Relaxed crystal structures

Sc2Ru (I4/mmm), relaxed in PBEsol:
{"group": "I4/mmm", "cell": {"a": 3.197, "c": 11.279}, "sites": [["Ru", "2a", 0, 0, 0], ["Sc", "4e", 0, 0, 0.3663]]}

Lu2Ru (I4/mmm), relaxed in PBEsol:
{"group": "I4/mmm", "cell": {"a": 3.3, "c": 12.176}, "sites": [["Ru", "2a", 0, 0, 0], ["Lu", "4e", 0, 0, 0.3694]]}
